Relaxed surfaces of AuPt7Ni24BGe30Si (P1)

Miller indices refer to the conventional cell with roughly a = 10.8 Å, b = 7.0 Å, c = 11.9 Å, alpha = 90.1°, beta = 89.8°, gamma = 90.1°. A slab's termination, or an adsorbate's site, needn't be the most stable one. Unless it was free, the lattice is the bulk crystal's, which may come from another functional.

A (011) slab (2 Au, 2 B, 60 Ge, 48 Ni, 14 Pt and 2 Si atoms), relaxed in r2SCAN with the first 64 atoms held:
128
Lattice="10.8237 0 0 0.0671 13.773 0 0 0 25.3531" pbc="T T F"
Ge 8.883 0.343 5.775
Ge 8.974 7.145 5.824
Ge 9.817 3.722 5.872
Ge 3.619 0.261 6.117
Ge 4.344 3.7 6.115
Ge 4.394 10.539 6.105
Ge 3.66 7.161 6.186
B 9.679 10.521 6.558
Au 0.061 12.54 6.762
Pt 10.79 1.657 6.933
Pt 10.747 8.725 6.882
Pt 8.184 11.953 6.906
Ni 5.26 1.655 7.034
Ni 2.721 5.121 7.036
Pt 8.017 5.123 6.966
Ni 2.783 11.989 7.003
Pt 8.038 2.306 7.148
Pt 10.765 5.802 7.134
Ni 5.314 8.544 7.092
Pt 8.069 9.207 7.091
Ni 2.739 2.321 7.209
Ni 5.259 5.768 7.236
Ni 5.3 12.653 7.188
Ni 2.837 9.201 7.358
Ge 6.965 0.246 7.943
Ge 6.279 10.633 7.946
Ge 1.709 0.272 7.966
Ge 1.035 3.741 7.979
Ge 6.232 3.721 7.974
Ge 1.686 7.223 7.982
Ge 7.008 7.169 8.005
Ge 1.139 10.629 8.021
Ge 3.808 12.364 9.045
Ge 4.218 2.048 9.061
Ge 9.737 2.106 9.126
Ge 3.752 5.518 9.061
Ge 9.107 5.531 9.137
Ge 9.778 8.941 9.12
Si 4.364 8.955 9.085
Ge 9.117 12.408 9.135
Ni 0.001 0.08 9.83
Ni 5.321 0.075 9.844
Ni 7.974 3.499 9.805
Ni 5.352 6.994 9.836
Ni 2.758 10.332 9.838
Ni 8.02 10.385 9.796
Ni 2.673 3.555 9.88
Ni 2.788 7.564 10.146
Ni 2.709 0.598 10.228
Ni 8.025 0.62 10.165
Ni 5.267 4.051 10.206
Ni 10.804 4.088 10.178
Ni 10.665 6.92 10.211
Ni 5.324 10.889 10.188
Ni 10.842 10.966 10.174
Ni 8.115 7.469 10.256
Ge 6.928 5.472 10.941
Ge 1.083 8.912 10.913
Ge 6.97 12.368 10.94
Ge 6.313 2.048 10.965
Ge 1.065 2.069 10.953
Ge 1.752 5.546 10.984
Ge 6.376 8.911 10.973
Ge 1.742 12.355 10.952
Ge 9.76 0.367 11.911
Ge 9.048 3.799 11.894
B 9.475 7.094 11.884
Ge 9.109 10.677 11.879
Ge 4.319 0.368 12.01
Ge 3.694 3.823 12.04
Ge 4.326 7.259 12.006
Ge 3.723 10.691 12.014
Pt 10.739 5.48 12.665
Pt 8.186 8.562 12.793
Ni 2.68 1.815 12.862
Pt 8.004 1.773 12.918
Ni 5.327 5.255 12.93
Ni 2.715 8.705 12.888
Ni 5.37 12.106 12.888
Pt 10.874 12.141 12.915
Ni 5.254 2.362 13.123
Ni 5.31 9.255 13.102
Ni 2.804 12.721 13.082
Pt 10.789 2.388 13.187
Ni 2.835 5.803 13.209
Pt 8.032 5.803 13.154
Pt 8.079 12.633 13.192
Au 10.852 9.235 13.259
Ge 6.239 0.341 14.011
Ge 1.145 0.362 14.046
Ge 6.89 3.772 14.023
Ge 1.653 3.906 13.986
Ge 1.188 7.176 14.046
Ge 6.296 7.278 14.011
Ge 6.972 10.579 14.01
Ge 1.828 10.759 14.069
Ge 3.697 2.196 15.1
Si 4.351 5.636 15.124
Ge 3.752 9.051 15.126
Ge 4.306 12.501 15.129
Ge 9.787 5.66 15.19
Ge 9.113 2.208 15.312
Ge 9.802 12.528 15.302
Ge 9.113 9.065 15.353
Ni 7.925 0.163 15.763
Ni 0.078 3.623 15.824
Ni 5.378 3.656 15.813
Ni 2.689 7.005 15.833
Ni 7.965 7.026 15.785
Ni 5.445 10.494 15.816
Ni 2.597 0.187 15.899
Ni 0.121 10.489 15.86
Ni 0.053 0.825 16.034
Ni 2.685 4.309 15.982
Ni 8.008 4.274 15.979
Ni 0.089 7.703 16.013
Ni 8.017 11.137 15.996
Ni 5.352 0.823 16.059
Ni 5.384 7.65 16.061
Ni 2.69 11.119 16.142
Ge 7.017 2.25 16.91
Ge 1.725 2.268 16.888
Ge 1.004 5.672 16.937
Ge 6.33 5.652 16.861
Ge 1.75 9.076 16.923
Ge 6.361 12.559 16.856
Ge 7.035 9.112 16.957
Ge 1.026 12.566 16.973

A (011) slab with H2O added as an adsorbate (2 Au, 2 B, 60 Ge, 2 H, 48 Ni, 1 O, 14 Pt and 2 Si atoms), relaxed in r2SCAN with the first 64 atoms held:
131
Lattice="10.8237 0 0 0.0671 13.773 0 0 0 25.3531" pbc="T T F"
Ge 7.017 2.183 5.937
Ge 1.009 5.604 5.906
Ge 1.753 9.015 5.931
Ge 7.038 9.042 5.91
Ge 1.023 12.497 5.893
Ge 1.725 2.188 5.965
Ge 6.318 5.585 5.995
Ge 6.364 12.485 5.998
Ni 2.691 11.053 6.722
Ni 0.042 0.756 6.819
Ni 5.352 0.753 6.789
Ni 0.084 7.638 6.82
Ni 5.378 7.585 6.799
Ni 2.691 4.236 6.853
Ni 8.01 4.206 6.857
Ni 8.026 11.068 6.855
Ni 2.595 0.112 6.977
Ni 0.078 3.553 7.012
Ni 5.378 3.586 7.05
Ni 2.685 6.937 7.024
Ni 0.117 10.421 7.001
Ni 5.444 10.419 7.047
Ni 7.927 0.095 7.078
Ni 7.963 6.96 7.054
Ge 9.117 8.994 7.528
Ge 9.106 2.142 7.556
Ge 9.789 5.592 7.642
Ge 9.803 12.461 7.579
Si 4.346 5.565 7.738
Ge 3.742 8.981 7.743
Ge 4.32 12.432 7.734
Ge 3.695 2.124 7.76
Ge 1.116 0.297 8.809
Ge 6.233 0.298 8.838
Ge 6.918 3.707 8.819
Ge 1.671 3.838 8.847
Ge 1.163 7.13 8.797
Ge 6.292 7.2 8.841
Ge 6.985 10.529 8.842
Ge 1.833 10.7 8.792
Pt 10.808 2.34 9.635
Ni 2.793 5.746 9.615
Au 0.054 9.195 9.623
Pt 8.052 12.6 9.648
Ni 5.288 2.325 9.692
Pt 8.03 5.739 9.67
Ni 5.345 9.184 9.707
Ni 2.778 12.673 9.723
Ni 5.333 5.152 9.947
Ni 2.666 1.722 10.018
Pt 7.993 1.715 9.991
Ni 2.71 8.607 10.009
Ni 5.373 12.031 10.009
Pt 10.88 12.069 9.996
Pt 8.181 8.494 10.079
Pt 10.757 5.392 10.159
Ge 4.322 0.307 10.841
Ge 3.685 3.753 10.813
Ge 4.34 7.176 10.848
Ge 3.73 10.614 10.843
Ge 9.766 0.318 10.955
Ge 9.052 3.755 10.965
B 9.476 7.026 10.964
Ge 9.077 10.636 10.984
Ge 1.051 2.002 11.902
Ge 6.346 1.979 11.902
Ge 6.923 5.397 11.908
Ge 1.728 5.476 11.9
Ge 1.086 8.839 11.941
Ge 6.405 8.857 11.888
Ge 1.707 12.282 11.915
Ge 6.987 12.331 11.918
Ni 2.676 0.506 12.646
Ni 10.654 6.855 12.565
Ni 8.089 7.361 12.619
Ni 5.291 3.953 12.664
Ni 10.809 3.99 12.733
Ni 5.356 10.825 12.668
Ni 8.022 0.556 12.751
Ni 2.778 7.489 12.758
Ni 10.842 10.875 12.769
Ni 0.029 0.03 13.008
Ni 5.357 0.023 12.99
Ni 2.624 3.487 12.96
Ni 7.982 3.451 13.039
Ni 5.4 6.944 13.005
Ni 2.721 10.278 12.976
Ni 8.013 10.351 13.035
Ge 9.705 8.815 13.614
Ge 9.194 5.434 13.748
Si 4.36 8.908 13.743
Ge 9.185 12.354 13.676
Ge 4.198 1.978 13.791
Ge 9.676 2.002 13.78
Ge 3.782 5.442 13.789
Ge 3.823 12.298 13.79
Ge 1.726 0.206 14.891
Ge 6.964 0.173 14.931
Ge 1.043 3.644 14.909
Ge 6.245 3.633 14.888
Ge 1.716 7.111 14.89
Ge 7.021 7.067 14.858
Ge 1.117 10.525 14.876
Ge 6.287 10.548 14.89
Ni 2.849 9.112 15.475
Ni 5.271 5.68 15.627
Ni 2.749 2.235 15.67
Ni 5.324 8.463 15.727
Pt 8.081 9.119 15.731
Ni 5.308 12.559 15.652
Ni 5.256 1.574 15.818
Pt 8.034 2.222 15.77
Ni 2.741 5.036 15.82
Pt 10.782 5.703 15.761
Ni 2.797 11.897 15.828
Pt 10.793 1.574 15.942
Pt 8.03 5.035 15.9
Pt 10.747 8.582 15.851
Pt 8.179 11.869 15.886
Au 10.88 12.483 16.018
B 9.683 10.409 16.495
Ge 3.628 0.164 16.746
Ge 3.685 7.085 16.68
Ge 4.398 10.447 16.746
Ge 4.363 3.617 16.756
Ge 9.827 3.633 17.025
Ge 8.981 7.076 17.012
Ge 8.885 0.222 17.083
O 9.829 10.39 18.116
H 9.428 9.556 18.432
H 9.314 11.14 18.47

A (011) slab with H2O added as an adsorbate (2 Au, 2 B, 60 Ge, 2 H, 48 Ni, 1 O, 14 Pt and 2 Si atoms), relaxed in r2SCAN with the first 64 atoms held:
131
Lattice="10.8237 0 0 0.0671 13.773 0 0 0 25.3531" pbc="T T F"
Ge 8.883 0.343 5.775
Ge 8.974 7.145 5.824
Ge 9.817 3.722 5.872
Ge 3.619 0.261 6.117
Ge 4.344 3.7 6.115
Ge 4.394 10.539 6.105
Ge 3.66 7.161 6.186
B 9.679 10.521 6.558
Au 0.061 12.54 6.762
Pt 10.79 1.657 6.933
Pt 10.747 8.725 6.882
Pt 8.184 11.953 6.906
Ni 5.26 1.655 7.034
Ni 2.721 5.121 7.036
Pt 8.017 5.123 6.966
Ni 2.783 11.989 7.003
Pt 8.038 2.306 7.148
Pt 10.765 5.802 7.134
Ni 5.314 8.544 7.092
Pt 8.069 9.207 7.091
Ni 2.739 2.321 7.209
Ni 5.259 5.768 7.236
Ni 5.3 12.653 7.188
Ni 2.837 9.201 7.358
Ge 6.965 0.246 7.943
Ge 6.279 10.633 7.946
Ge 1.709 0.272 7.966
Ge 1.035 3.741 7.979
Ge 6.232 3.721 7.974
Ge 1.686 7.223 7.982
Ge 7.008 7.169 8.005
Ge 1.139 10.629 8.021
Ge 3.808 12.364 9.045
Ge 4.218 2.048 9.061
Ge 9.737 2.106 9.126
Ge 3.752 5.518 9.061
Ge 9.107 5.531 9.137
Ge 9.778 8.941 9.12
Si 4.364 8.955 9.085
Ge 9.117 12.408 9.135
Ni 0.001 0.08 9.83
Ni 5.321 0.075 9.844
Ni 7.974 3.499 9.805
Ni 5.352 6.994 9.836
Ni 2.758 10.332 9.838
Ni 8.02 10.385 9.796
Ni 2.673 3.555 9.88
Ni 2.788 7.564 10.146
Ni 2.709 0.598 10.228
Ni 8.025 0.62 10.165
Ni 5.267 4.051 10.206
Ni 10.804 4.088 10.178
Ni 10.665 6.92 10.211
Ni 5.324 10.889 10.188
Ni 10.842 10.966 10.174
Ni 8.115 7.469 10.256
Ge 6.928 5.472 10.941
Ge 1.083 8.912 10.913
Ge 6.97 12.368 10.94
Ge 6.313 2.048 10.965
Ge 1.065 2.069 10.953
Ge 1.752 5.546 10.984
Ge 6.376 8.911 10.973
Ge 1.742 12.355 10.952
Ge 9.761 0.364 11.91
Ge 9.04 3.793 11.894
B 9.472 7.088 11.877
Ge 9.126 10.677 11.877
Ge 4.322 0.369 12.008
Ge 3.693 3.828 12.042
Ge 4.32 7.268 12.012
Ge 3.716 10.693 12.022
Pt 10.73 5.473 12.656
Pt 8.203 8.563 12.789
Ni 2.683 1.815 12.855
Pt 7.999 1.768 12.924
Ni 5.325 5.258 12.932
Ni 2.72 8.718 12.92
Pt 0.067 12.144 12.927
Ni 5.367 12.102 12.887
Ni 5.251 2.366 13.117
Ni 5.31 9.26 13.102
Ni 2.809 12.729 13.075
Pt 10.786 2.388 13.182
Ni 2.836 5.806 13.208
Pt 8.026 5.802 13.152
Pt 8.084 12.636 13.181
Au 0.06 9.268 13.28
Ge 6.233 0.337 14.014
Ge 1.147 0.369 14.037
Ge 6.886 3.771 14.026
Ge 1.647 3.909 13.985
Ge 1.17 7.175 14.023
Ge 6.299 7.285 14.014
Ge 6.989 10.58 13.994
Ge 1.85 10.802 14.164
Ge 3.696 2.201 15.095
Si 4.349 5.64 15.129
Ge 3.746 9.042 15.143
Ge 4.29 12.485 15.124
Ge 9.769 5.63 15.18
Ge 9.095 2.206 15.31
Ge 9.089 9.072 15.335
Ge 9.788 12.533 15.281
Ni 7.914 0.162 15.757
Ni 0.071 3.61 15.817
Ni 5.371 3.659 15.811
Ni 2.664 6.993 15.813
Ni 7.969 7.022 15.787
Ni 5.464 10.474 15.769
Ni 2.589 0.194 15.887
Ni 0.105 10.49 15.902
Ni 0.042 0.839 16.014
Ni 2.678 4.312 15.977
Ni 7.992 4.261 15.989
Ni 10.846 7.668 15.971
Ni 8.023 11.134 15.995
Ni 5.336 0.813 16.059
Ni 5.391 7.656 16.066
Ni 2.697 11.096 16.285
Ge 6.998 2.236 16.915
Ge 1.724 2.269 16.884
Ge 0.98 5.653 16.942
Ge 6.329 5.657 16.865
Ge 1.673 8.979 16.906
Ge 6.363 12.554 16.857
Ge 7.035 9.117 16.975
Ge 0.97 12.592 16.962
O 3.505 11.2 18.304
H 4.14 11.936 18.291
H 4.055 10.412 18.416

A (011) slab with NH3 added as an adsorbate (2 Au, 2 B, 60 Ge, 3 H, 1 N, 48 Ni, 14 Pt and 2 Si atoms), relaxed in r2SCAN with the first 64 atoms held:
132
Lattice="10.8237 0 0 0.0671 13.773 0 0 0 25.3531" pbc="T T F"
Ge 7.017 2.183 5.937
Ge 1.009 5.604 5.906
Ge 1.753 9.015 5.931
Ge 7.038 9.042 5.91
Ge 1.023 12.497 5.893
Ge 1.725 2.188 5.965
Ge 6.318 5.585 5.995
Ge 6.364 12.485 5.998
Ni 2.691 11.053 6.722
Ni 0.042 0.756 6.819
Ni 5.352 0.753 6.789
Ni 0.084 7.638 6.82
Ni 5.378 7.585 6.799
Ni 2.691 4.236 6.853
Ni 8.01 4.206 6.857
Ni 8.026 11.068 6.855
Ni 2.595 0.112 6.977
Ni 0.078 3.553 7.012
Ni 5.378 3.586 7.05
Ni 2.685 6.937 7.024
Ni 0.117 10.421 7.001
Ni 5.444 10.419 7.047
Ni 7.927 0.095 7.078
Ni 7.963 6.96 7.054
Ge 9.117 8.994 7.528
Ge 9.106 2.142 7.556
Ge 9.789 5.592 7.642
Ge 9.803 12.461 7.579
Si 4.346 5.565 7.738
Ge 3.742 8.981 7.743
Ge 4.32 12.432 7.734
Ge 3.695 2.124 7.76
Ge 1.116 0.297 8.809
Ge 6.233 0.298 8.838
Ge 6.918 3.707 8.819
Ge 1.671 3.838 8.847
Ge 1.163 7.13 8.797
Ge 6.292 7.2 8.841
Ge 6.985 10.529 8.842
Ge 1.833 10.7 8.792
Pt 10.808 2.34 9.635
Ni 2.793 5.746 9.615
Au 0.054 9.195 9.623
Pt 8.052 12.6 9.648
Ni 5.288 2.325 9.692
Pt 8.03 5.739 9.67
Ni 5.345 9.184 9.707
Ni 2.778 12.673 9.723
Ni 5.333 5.152 9.947
Ni 2.666 1.722 10.018
Pt 7.993 1.715 9.991
Ni 2.71 8.607 10.009
Ni 5.373 12.031 10.009
Pt 10.88 12.069 9.996
Pt 8.181 8.494 10.079
Pt 10.757 5.392 10.159
Ge 4.322 0.307 10.841
Ge 3.685 3.753 10.813
Ge 4.34 7.176 10.848
Ge 3.73 10.614 10.843
Ge 9.766 0.318 10.955
Ge 9.052 3.755 10.965
B 9.476 7.026 10.964
Ge 9.077 10.636 10.984
Ge 1.05 2.002 11.902
Ge 6.348 1.979 11.902
Ge 6.924 5.398 11.908
Ge 1.727 5.477 11.9
Ge 1.085 8.84 11.942
Ge 6.402 8.855 11.887
Ge 1.707 12.282 11.915
Ge 6.986 12.329 11.917
Ni 2.677 0.508 12.64
Ni 10.653 6.858 12.567
Ni 8.089 7.363 12.618
Ni 5.292 3.953 12.663
Ni 10.809 3.991 12.731
Ni 5.354 10.823 12.671
Ni 8.023 0.553 12.752
Ni 2.778 7.489 12.753
Ni 10.842 10.875 12.766
Ni 0.024 0.028 13.011
Ni 5.36 0.022 12.99
Ni 2.627 3.487 12.957
Ni 7.98 3.453 13.038
Ni 5.401 6.944 13.006
Ni 2.72 10.28 12.982
Ni 8.008 10.349 13.03
Ge 9.7 8.82 13.621
Ge 9.193 5.437 13.746
Si 4.357 8.906 13.747
Ge 9.18 12.348 13.681
Ge 4.2 1.978 13.79
Ge 9.675 2.004 13.775
Ge 3.782 5.442 13.788
Ge 3.824 12.299 13.789
Ge 1.74 0.217 14.882
Ge 6.966 0.165 14.933
Ge 1.049 3.645 14.906
Ge 6.245 3.632 14.888
Ge 1.723 7.107 14.887
Ge 7.023 7.073 14.859
Ge 1.108 10.52 14.88
Ge 6.296 10.542 14.894
Ni 2.844 9.112 15.484
Ni 5.273 5.682 15.626
Ni 2.755 2.239 15.674
Ni 5.321 8.463 15.73
Pt 8.088 9.114 15.746
Ni 5.308 12.555 15.65
Ni 5.258 1.571 15.818
Pt 8.036 2.218 15.765
Ni 2.745 5.036 15.821
Pt 10.784 5.699 15.753
Pt 10.757 8.569 15.848
Ni 2.796 11.898 15.827
Pt 10.798 1.58 15.933
Pt 8.031 5.035 15.895
Pt 8.182 11.863 15.892
Au 0.062 12.501 15.984
B 9.673 10.399 16.561
Ge 3.685 7.082 16.69
Ge 4.398 10.449 16.744
Ge 3.63 0.161 16.75
Ge 4.37 3.619 16.758
Ge 9.828 3.633 17.021
Ge 8.988 7.073 17.011
Ge 8.896 0.22 17.073
N 9.937 10.414 18.155
H 0.112 10.413 18.36
H 9.525 9.578 18.573
H 9.521 11.242 18.584

A (011) slab with NH3 added as an adsorbate (2 Au, 2 B, 60 Ge, 3 H, 1 N, 48 Ni, 14 Pt and 2 Si atoms), relaxed in r2SCAN with the first 64 atoms held:
132
Lattice="10.8237 0 0 0.0671 13.773 0 0 0 25.3531" pbc="T T F"
Ge 7.017 2.183 5.937
Ge 1.009 5.604 5.906
Ge 1.753 9.015 5.931
Ge 7.038 9.042 5.91
Ge 1.023 12.497 5.893
Ge 1.725 2.188 5.965
Ge 6.318 5.585 5.995
Ge 6.364 12.485 5.998
Ni 2.691 11.053 6.722
Ni 0.042 0.756 6.819
Ni 5.352 0.753 6.789
Ni 0.084 7.638 6.82
Ni 5.378 7.585 6.799
Ni 2.691 4.236 6.853
Ni 8.01 4.206 6.857
Ni 8.026 11.068 6.855
Ni 2.595 0.112 6.977
Ni 0.078 3.553 7.012
Ni 5.378 3.586 7.05
Ni 2.685 6.937 7.024
Ni 0.117 10.421 7.001
Ni 5.444 10.419 7.047
Ni 7.927 0.095 7.078
Ni 7.963 6.96 7.054
Ge 9.117 8.994 7.528
Ge 9.106 2.142 7.556
Ge 9.789 5.592 7.642
Ge 9.803 12.461 7.579
Si 4.346 5.565 7.738
Ge 3.742 8.981 7.743
Ge 4.32 12.432 7.734
Ge 3.695 2.124 7.76
Ge 1.116 0.297 8.809
Ge 6.233 0.298 8.838
Ge 6.918 3.707 8.819
Ge 1.671 3.838 8.847
Ge 1.163 7.13 8.797
Ge 6.292 7.2 8.841
Ge 6.985 10.529 8.842
Ge 1.833 10.7 8.792
Pt 10.808 2.34 9.635
Ni 2.793 5.746 9.615
Au 0.054 9.195 9.623
Pt 8.052 12.6 9.648
Ni 5.288 2.325 9.692
Pt 8.03 5.739 9.67
Ni 5.345 9.184 9.707
Ni 2.778 12.673 9.723
Ni 5.333 5.152 9.947
Ni 2.666 1.722 10.018
Pt 7.993 1.715 9.991
Ni 2.71 8.607 10.009
Ni 5.373 12.031 10.009
Pt 10.88 12.069 9.996
Pt 8.181 8.494 10.079
Pt 10.757 5.392 10.159
Ge 4.322 0.307 10.841
Ge 3.685 3.753 10.813
Ge 4.34 7.176 10.848
Ge 3.73 10.614 10.843
Ge 9.766 0.318 10.955
Ge 9.052 3.755 10.965
B 9.476 7.026 10.964
Ge 9.077 10.636 10.984
Ge 1.049 2.003 11.901
Ge 6.353 1.967 11.896
Ge 6.92 5.398 11.907
Ge 1.734 5.484 11.9
Ge 1.094 8.83 11.943
Ge 6.41 8.868 11.885
Ge 1.7 12.28 11.916
Ge 6.994 12.337 11.918
Ni 2.67 0.503 12.647
Ni 5.299 3.934 12.634
Ni 10.653 6.848 12.568
Ni 8.088 7.356 12.608
Ni 10.803 3.996 12.729
Ni 5.362 10.843 12.668
Ni 8.022 0.557 12.757
Ni 2.793 7.492 12.813
Ni 10.83 10.875 12.772
Ni 0.025 0.04 13.013
Ni 5.354 0.018 12.989
Ni 2.621 3.486 12.96
Ni 7.974 3.455 13.035
Ni 5.404 6.96 13.013
Ni 2.72 10.277 12.971
Ni 8.023 10.349 13.038
Ge 9.706 8.802 13.61
Si 4.395 8.941 13.737
Ge 9.179 12.367 13.673
Ge 4.196 1.973 13.787
Ge 9.667 2.008 13.786
Ge 3.812 5.411 13.766
Ge 9.19 5.434 13.76
Ge 3.818 12.304 13.798
Ge 1.7 0.196 14.9
Ge 6.958 0.173 14.941
Ge 6.232 3.636 14.877
Ge 1.017 3.653 14.901
Ge 1.633 7.139 14.871
Ge 7.003 7.069 14.86
Ge 1.126 10.546 14.853
Ge 6.277 10.577 14.901
Ni 2.844 9.123 15.436
Ni 2.732 2.241 15.652
Ni 5.266 5.646 15.688
Pt 8.061 9.122 15.73
Ni 5.285 12.582 15.671
Ni 5.244 1.578 15.822
Pt 8.024 2.231 15.765
Ni 2.731 5.018 15.786
Pt 10.775 5.71 15.816
Ni 5.339 8.512 15.752
Ni 2.783 11.907 15.841
Pt 10.782 1.573 15.948
Pt 8.02 5.042 15.9
Pt 10.717 8.628 15.911
Pt 8.198 11.871 15.897
Au 0.065 12.463 16.127
B 9.685 10.438 16.234
Ge 3.67 7.116 16.486
Ge 3.606 0.183 16.754
Ge 4.345 3.61 16.75
Ge 4.391 10.469 16.757
Ge 9.806 3.631 17.034
Ge 8.941 7.087 17.047
Ge 8.873 0.243 17.107
H 1.88 7.18 18.366
N 2.893 7.244 18.449
H 3.137 8.136 18.872
H 3.224 6.487 19.039

A (011) slab (2 Au, 2 B, 60 Ge, 48 Ni, 14 Pt and 2 Si atoms), relaxed in r2SCAN with the first 64 atoms held:
128
Lattice="10.8237 0 0 0.0671 13.773 0 0 0 25.3531" pbc="T T F"
Ge 7.017 2.183 5.937
Ge 1.009 5.604 5.906
Ge 1.753 9.015 5.931
Ge 7.038 9.042 5.91
Ge 1.023 12.497 5.893
Ge 1.725 2.188 5.965
Ge 6.318 5.585 5.995
Ge 6.364 12.485 5.998
Ni 2.691 11.053 6.722
Ni 0.042 0.756 6.819
Ni 5.352 0.753 6.789
Ni 0.084 7.638 6.82
Ni 5.378 7.585 6.799
Ni 2.691 4.236 6.853
Ni 8.01 4.206 6.857
Ni 8.026 11.068 6.855
Ni 2.595 0.112 6.977
Ni 0.078 3.553 7.012
Ni 5.378 3.586 7.05
Ni 2.685 6.937 7.024
Ni 0.117 10.421 7.001
Ni 5.444 10.419 7.047
Ni 7.927 0.095 7.078
Ni 7.963 6.96 7.054
Ge 9.117 8.994 7.528
Ge 9.106 2.142 7.556
Ge 9.789 5.592 7.642
Ge 9.803 12.461 7.579
Si 4.346 5.565 7.738
Ge 3.742 8.981 7.743
Ge 4.32 12.432 7.734
Ge 3.695 2.124 7.76
Ge 1.116 0.297 8.809
Ge 6.233 0.298 8.838
Ge 6.918 3.707 8.819
Ge 1.671 3.838 8.847
Ge 1.163 7.13 8.797
Ge 6.292 7.2 8.841
Ge 6.985 10.529 8.842
Ge 1.833 10.7 8.792
Pt 10.808 2.34 9.635
Ni 2.793 5.746 9.615
Au 0.054 9.195 9.623
Pt 8.052 12.6 9.648
Ni 5.288 2.325 9.692
Pt 8.03 5.739 9.67
Ni 5.345 9.184 9.707
Ni 2.778 12.673 9.723
Ni 5.333 5.152 9.947
Ni 2.666 1.722 10.018
Pt 7.993 1.715 9.991
Ni 2.71 8.607 10.009
Ni 5.373 12.031 10.009
Pt 10.88 12.069 9.996
Pt 8.181 8.494 10.079
Pt 10.757 5.392 10.159
Ge 4.322 0.307 10.841
Ge 3.685 3.753 10.813
Ge 4.34 7.176 10.848
Ge 3.73 10.614 10.843
Ge 9.766 0.318 10.955
Ge 9.052 3.755 10.965
B 9.476 7.026 10.964
Ge 9.077 10.636 10.984
Ge 1.051 2.001 11.903
Ge 6.344 1.979 11.902
Ge 6.923 5.396 11.908
Ge 1.731 5.477 11.9
Ge 1.086 8.837 11.941
Ge 6.405 8.859 11.89
Ge 1.703 12.281 11.917
Ge 6.987 12.331 11.921
Ni 10.657 6.847 12.562
Ni 8.09 7.36 12.611
Ni 2.674 0.503 12.653
Ni 5.288 3.955 12.662
Ni 10.81 3.992 12.734
Ni 5.358 10.828 12.677
Ni 8.021 0.56 12.754
Ni 2.778 7.493 12.769
Ni 10.833 10.876 12.777
Ni 0.028 0.033 13.01
Ni 5.355 0.022 12.992
Ni 2.623 3.487 12.96
Ni 7.981 3.45 13.035
Ni 5.399 6.945 13.005
Ni 2.723 10.275 12.968
Ni 8.024 10.344 13.039
Ge 9.716 8.799 13.602
Ge 9.192 5.436 13.747
Si 4.367 8.911 13.748
Ge 9.177 12.366 13.672
Ge 4.197 1.978 13.789
Ge 9.678 2.005 13.783
Ge 3.778 5.444 13.789
Ge 3.819 12.299 13.798
Ge 1.706 0.196 14.904
Ge 6.965 0.166 14.939
Ge 6.241 3.634 14.885
Ge 1.041 3.652 14.909
Ge 1.701 7.126 14.898
Ge 7.016 7.073 14.854
Ge 1.149 10.546 14.858
Ge 6.283 10.559 14.902
Ni 2.849 9.115 15.471
Ni 5.269 5.681 15.625
Ni 2.745 2.236 15.663
Ni 5.32 8.465 15.737
Pt 8.074 9.12 15.719
Ni 5.296 12.571 15.662
Ni 5.256 1.575 15.817
Pt 8.034 2.224 15.757
Ni 2.737 5.041 15.82
Pt 10.774 5.715 15.761
Ni 2.796 11.911 15.848
Pt 10.791 1.576 15.948
Pt 8.026 5.036 15.887
Pt 10.735 8.623 15.884
Pt 8.206 11.865 15.895
Au 0.074 12.461 16.117
B 9.704 10.429 16.209
Ge 3.623 0.18 16.749
Ge 4.356 3.617 16.749
Ge 3.68 7.086 16.67
Ge 4.401 10.452 16.747
Ge 9.818 3.64 17.019
Ge 8.967 7.081 17.023
Ge 8.888 0.236 17.099
